Relaxed structures: Pnma BaH2(100) on F-43m ZnS(110)

4 cells of BaH2(100) on 6 of ZnS(110), with [001] along [1-10]; the film is strained by −2.4% and −3.0% in the plane and +1.6% along its normal. The learned potential PET-MAD placed the film on the substrate, for up to three pairs of terminations. DFT then relaxed up to 6 Å on each side of the interface, with the rest of the substrate held and the rest of the film rigid, and the same atoms of each slab alone.

The interface (48 Ba, 96 H, 60 S and 60 Zn atoms), relaxed in r2SCAN+rVV10:
264
Lattice="7.595 0 0 0 16.1114 0 0 0 51.84" pbc="T T F"
S 3.796 4.121 6.788
S 7.593 4.121 6.788
S 3.796 9.491 6.788
S 7.593 9.491 6.788
S 3.796 14.861 6.788
S 7.593 14.861 6.788
Zn 1.896 3.067 7.353
Zn 5.693 3.067 7.353
Zn 1.896 8.438 7.353
Zn 5.693 8.438 7.353
Zn 1.896 13.809 7.353
Zn 5.693 13.809 7.353
Zn 0.002 5.366 8.728
Zn 3.799 5.366 8.728
Zn 0.002 10.737 8.728
Zn 3.799 10.737 8.728
Zn 0.002 16.107 8.728
Zn 3.799 16.107 8.728
S 1.9 1.343 8.83
S 5.697 1.343 8.83
S 1.9 6.714 8.83
S 5.697 6.714 8.83
S 1.9 12.084 8.83
S 5.697 12.084 8.83
Zn 1.9 2.696 10.736
Zn 5.697 2.696 10.736
S 0.001 4.047 10.687
S 3.799 4.047 10.687
Zn 1.9 8.066 10.736
Zn 5.697 8.066 10.736
S 0.001 9.418 10.687
S 3.799 9.418 10.687
Zn 1.9 13.437 10.736
Zn 5.697 13.437 10.736
S 0.001 14.788 10.687
S 3.799 14.788 10.687
Zn 0 0 12.607
Zn 3.798 0 12.607
S 1.899 1.343 12.607
S 5.696 1.343 12.607
Zn 0 5.37 12.607
Zn 3.798 5.37 12.607
S 1.899 6.713 12.607
S 5.696 6.713 12.607
Zn 0 10.741 12.607
Zn 3.798 10.741 12.607
S 1.899 12.084 12.607
S 5.696 12.084 12.607
Zn 1.899 2.685 14.506
Zn 5.696 2.685 14.506
S 0 4.028 14.506
S 3.798 4.028 14.506
Zn 1.899 8.056 14.506
Zn 5.696 8.056 14.506
S 0 9.398 14.506
S 3.798 9.398 14.506
Zn 1.899 13.426 14.506
Zn 5.696 13.426 14.506
S 0 14.769 14.506
S 3.798 14.769 14.506
Zn 0 0 16.404
Zn 3.798 0 16.404
S 1.899 1.343 16.404
S 5.696 1.343 16.404
Zn 0 5.37 16.404
Zn 3.798 5.37 16.404
S 1.899 6.713 16.404
S 5.696 6.713 16.404
Zn 0 10.741 16.404
Zn 3.798 10.741 16.404
S 1.899 12.084 16.404
S 5.696 12.084 16.404
Zn 1.899 2.685 18.303
Zn 5.696 2.685 18.303
S 0 4.028 18.303
S 3.798 4.028 18.303
Zn 1.899 8.056 18.303
Zn 5.696 8.056 18.303
S 0 9.398 18.303
S 3.798 9.398 18.303
Zn 1.899 13.426 18.303
Zn 5.696 13.426 18.303
S 0 14.769 18.303
S 3.798 14.769 18.303
S 5.7 12.043 20.114
Zn 0.013 0.043 20.172
Zn 3.788 0.043 20.173
S 1.901 1.375 20.216
S 5.697 1.371 20.21
Zn 0.014 5.337 20.235
Zn 3.788 5.341 20.233
S 1.901 6.714 20.199
S 5.7 6.693 20.237
Zn 0 10.726 20.204
Zn 3.803 10.729 20.206
S 1.9 12.06 20.215
Zn 5.703 13.527 21.861
Zn 1.913 8.131 22.029
S 0.02 14.775 22.024
S 3.777 14.755 22.012
Zn 5.692 2.698 22.143
S 0.047 3.995 22.149
S 3.747 4 22.149
S 3.843 9.414 22.134
S 7.576 9.412 22.128
Zn 1.894 13.406 22.117
Zn 5.708 7.986 22.179
Zn 1.899 2.539 22.251
S 5.715 12.244 23.727
Zn 3.88 10.896 23.913
Zn 7.558 10.897 23.903
S 5.652 1.37 24.01
Zn 0.18 5.418 23.968
Zn 3.641 5.417 23.974
S 1.908 6.992 24
Zn 3.912 15.977 23.962
Zn 7.456 16.011 23.98
S 1.896 1.075 24.104
S 5.703 6.606 24.113
S 1.923 12.191 24.145
H 4.153 15.011 25.333
H 7.255 14.994 25.309
H 3.426 4.626 25.412
H 0.444 4.653 25.386
H 7.319 10.271 25.445
H 4.134 10.281 25.479
H 7.062 2.475 26.402
Ba 5.776 8.5 26.538
Ba 5.763 12.679 26.6
Ba 5.753 4.382 26.714
Ba 1.915 14.611 26.664
Ba 1.863 2.62 26.811
Ba 1.909 10.483 26.817
Ba 5.764 0.563 26.958
Ba 1.921 6.348 26.956
H 4.322 2.503 27.431
H 0.539 12.546 27.445
H 0.519 8.457 27.469
H 0.641 0.423 27.58
H 0.495 4.563 27.771
H 3.518 12.489 28.045
H 3.541 8.507 28.066
H 3.439 0.131 28.279
H 3.51 4.77 28.342
H 6.195 6.629 28.51
H 6.199 10.553 28.48
H 6.226 14.455 28.652
H 6.426 2.446 28.975
H 1.617 14.476 29.332
H 1.624 10.518 29.406
H 1.635 2.479 29.473
H 1.607 6.542 29.539
Ba 0.278 0.45 30.132
Ba 0.191 8.51 30.112
Ba 0.198 12.551 30.079
Ba 4.051 2.469 30.161
Ba 0.23 4.448 30.223
Ba 4.012 6.493 30.318
Ba 4.016 10.522 30.274
Ba 3.98 14.541 30.292
H 5.421 0.444 30.954
H 5.421 4.472 30.954
H 5.421 8.5 30.954
H 5.421 12.528 30.954
H 2.462 0.451 31.706
H 2.462 4.479 31.706
H 2.462 8.507 31.706
H 2.462 12.535 31.706
H 7.324 2.474 32.123
H 7.324 6.502 32.123
H 7.324 10.53 32.123
H 7.324 14.558 32.123
H 4.367 2.474 32.876
H 4.367 6.502 32.876
H 4.367 10.529 32.876
H 4.367 14.557 32.876
Ba 5.769 0.46 33.548
Ba 5.769 4.488 33.548
Ba 5.769 8.516 33.548
Ba 5.769 12.544 33.548
Ba 1.972 2.475 33.707
Ba 1.972 6.503 33.707
Ba 1.972 10.531 33.707
Ba 1.972 14.559 33.707
H 0.571 0.461 34.379
H 0.571 4.489 34.379
H 0.571 8.517 34.379
H 0.571 12.545 34.379
H 3.527 0.459 35.132
H 3.527 4.487 35.132
H 3.527 8.514 35.132
H 3.527 12.542 35.132
H 6.261 2.459 35.55
H 6.261 6.487 35.55
H 6.261 10.515 35.55
H 6.261 14.543 35.55
H 1.625 2.461 36.303
H 1.625 6.489 36.303
H 1.625 10.516 36.303
H 1.625 14.544 36.303
Ba 0.223 0.445 36.974
Ba 0.223 4.473 36.974
Ba 0.223 8.501 36.974
Ba 0.223 12.528 36.974
Ba 4.022 2.459 37.136
Ba 4.022 6.487 37.136
Ba 4.022 10.515 37.136
Ba 4.022 14.543 37.136
H 5.421 0.444 37.809
H 5.421 4.472 37.809
H 5.421 8.5 37.809
H 5.421 12.528 37.809
H 2.462 0.451 38.561
H 2.462 4.479 38.561
H 2.462 8.507 38.561
H 2.462 12.535 38.561
H 7.324 2.474 38.978
H 7.324 6.502 38.978
H 7.324 10.53 38.978
H 7.324 14.558 38.978
H 4.367 2.474 39.731
H 4.367 6.502 39.731
H 4.367 10.529 39.731
H 4.367 14.557 39.731
Ba 5.752 0.455 40.432
Ba 5.752 4.483 40.432
Ba 5.752 8.511 40.432
Ba 5.752 12.539 40.432
Ba 1.982 2.468 40.562
Ba 1.982 6.496 40.562
Ba 1.982 10.524 40.562
Ba 1.982 14.552 40.562
H 0.555 0.454 41.227
H 0.555 4.482 41.227
H 0.555 8.51 41.227
H 0.555 12.538 41.227
H 3.507 0.455 41.995
H 3.507 4.483 41.995
H 3.507 8.511 41.995
H 3.507 12.539 41.995
H 6.255 2.47 42.492
H 6.255 6.497 42.492
H 6.255 10.525 42.492
H 6.255 14.553 42.492
H 1.572 2.47 43.125
H 1.572 6.497 43.125
H 1.572 10.525 43.125
H 1.572 14.553 43.125
Ba 0.235 0.454 43.795
Ba 0.235 4.481 43.795
Ba 0.235 8.509 43.795
Ba 0.235 12.537 43.795
Ba 3.944 2.465 44.164
Ba 3.944 6.492 44.164
Ba 3.944 10.52 44.164
Ba 3.944 14.548 44.164
H 5.505 0.448 44.843
H 5.505 4.476 44.843
H 5.505 8.504 44.843
H 5.505 12.532 44.843
H 2.47 0.455 45.081
H 2.47 4.483 45.081
H 2.47 8.511 45.081
H 2.47 12.539 45.081

The strained slab of Pnma BaH2(100) alone (48 Ba and 96 H atoms), relaxed in r2SCAN+rVV10:
144
Lattice="7.595 0 0 0 16.1114 0 0 0 33.6" pbc="T T F"
H 7.333 2.467 7.056
H 7.337 6.495 7.055
H 7.332 10.518 7.058
H 7.33 14.552 7.055
H 4.299 2.466 7.302
H 4.306 6.487 7.297
H 4.296 10.517 7.299
H 4.294 14.545 7.299
Ba 5.858 0.453 7.974
Ba 5.859 4.481 7.973
Ba 5.86 8.505 7.979
Ba 5.859 12.534 7.972
Ba 1.973 2.465 8.345
Ba 1.975 6.493 8.345
Ba 1.972 10.52 8.347
Ba 1.971 14.547 8.347
H 0.63 0.453 9.016
H 0.631 4.481 9.015
H 0.632 8.503 9.017
H 0.629 12.534 9.017
H 3.544 0.45 9.649
H 3.544 4.478 9.646
H 3.544 8.503 9.647
H 3.543 12.534 9.647
H 6.288 2.463 10.151
H 6.285 6.492 10.151
H 6.286 10.517 10.15
H 6.289 14.545 10.152
H 1.644 2.469 10.915
H 1.645 6.495 10.916
H 1.646 10.523 10.918
H 1.646 14.55 10.917
Ba 0.222 0.454 11.582
Ba 0.22 4.481 11.581
Ba 0.221 8.508 11.582
Ba 0.222 12.537 11.583
Ba 4.047 2.466 11.719
Ba 4.046 6.493 11.721
Ba 4.047 10.521 11.718
Ba 4.046 14.549 11.718
H 5.429 0.445 12.419
H 5.429 4.473 12.419
H 5.429 8.501 12.419
H 5.429 12.529 12.419
H 2.47 0.452 13.171
H 2.47 4.48 13.171
H 2.47 8.508 13.171
H 2.47 12.535 13.171
H 7.332 2.475 13.588
H 7.332 6.503 13.588
H 7.332 10.531 13.588
H 7.332 14.558 13.588
H 4.375 2.474 14.34
H 4.375 6.502 14.34
H 4.375 10.53 14.34
H 4.375 14.558 14.34
Ba 5.777 0.461 15.012
Ba 5.777 4.489 15.012
Ba 5.777 8.517 15.012
Ba 5.777 12.545 15.012
Ba 1.98 2.476 15.172
Ba 1.98 6.504 15.172
Ba 1.98 10.532 15.172
Ba 1.98 14.559 15.172
H 0.579 0.462 15.843
H 0.579 4.49 15.843
H 0.579 8.518 15.843
H 0.579 12.546 15.843
H 3.535 0.46 16.596
H 3.535 4.487 16.596
H 3.535 8.515 16.596
H 3.535 12.543 16.596
H 6.269 2.46 17.014
H 6.269 6.488 17.014
H 6.269 10.516 17.014
H 6.269 14.544 17.014
H 1.633 2.461 17.767
H 1.633 6.489 17.767
H 1.633 10.517 17.767
H 1.633 14.545 17.767
Ba 0.232 0.446 18.438
Ba 0.232 4.473 18.438
Ba 0.232 8.501 18.438
Ba 0.232 12.529 18.438
Ba 4.03 2.46 18.6
Ba 4.03 6.488 18.6
Ba 4.03 10.516 18.6
Ba 4.03 14.543 18.6
H 5.429 0.445 19.274
H 5.429 4.473 19.274
H 5.429 8.501 19.274
H 5.429 12.529 19.274
H 2.47 0.452 20.026
H 2.47 4.48 20.026
H 2.47 8.508 20.026
H 2.47 12.535 20.026
H 7.332 2.475 20.443
H 7.332 6.503 20.443
H 7.332 10.531 20.443
H 7.332 14.558 20.443
H 4.375 2.474 21.195
H 4.375 6.502 21.195
H 4.375 10.53 21.195
H 4.375 14.558 21.195
Ba 5.76 0.456 21.896
Ba 5.76 4.484 21.896
Ba 5.76 8.511 21.896
Ba 5.76 12.539 21.896
Ba 1.99 2.469 22.026
Ba 1.99 6.497 22.026
Ba 1.99 10.525 22.026
Ba 1.99 14.553 22.026
H 0.564 0.455 22.691
H 0.564 4.483 22.691
H 0.564 8.511 22.691
H 0.564 12.539 22.691
H 3.515 0.456 23.459
H 3.515 4.484 23.459
H 3.515 8.512 23.459
H 3.515 12.54 23.459
H 6.263 2.47 23.957
H 6.263 6.498 23.957
H 6.263 10.526 23.957
H 6.263 14.554 23.957
H 1.58 2.47 24.589
H 1.58 6.498 24.589
H 1.58 10.526 24.589
H 1.58 14.554 24.589
Ba 0.244 0.454 25.26
Ba 0.244 4.482 25.26
Ba 0.244 8.51 25.26
Ba 0.244 12.538 25.26
Ba 3.952 2.465 25.629
Ba 3.952 6.493 25.629
Ba 3.952 10.521 25.629
Ba 3.952 14.549 25.629
H 5.513 0.449 26.307
H 5.513 4.477 26.307
H 5.513 8.505 26.307
H 5.513 12.532 26.307
H 2.478 0.456 26.545
H 2.478 4.484 26.545
H 2.478 8.512 26.545
H 2.478 12.54 26.545
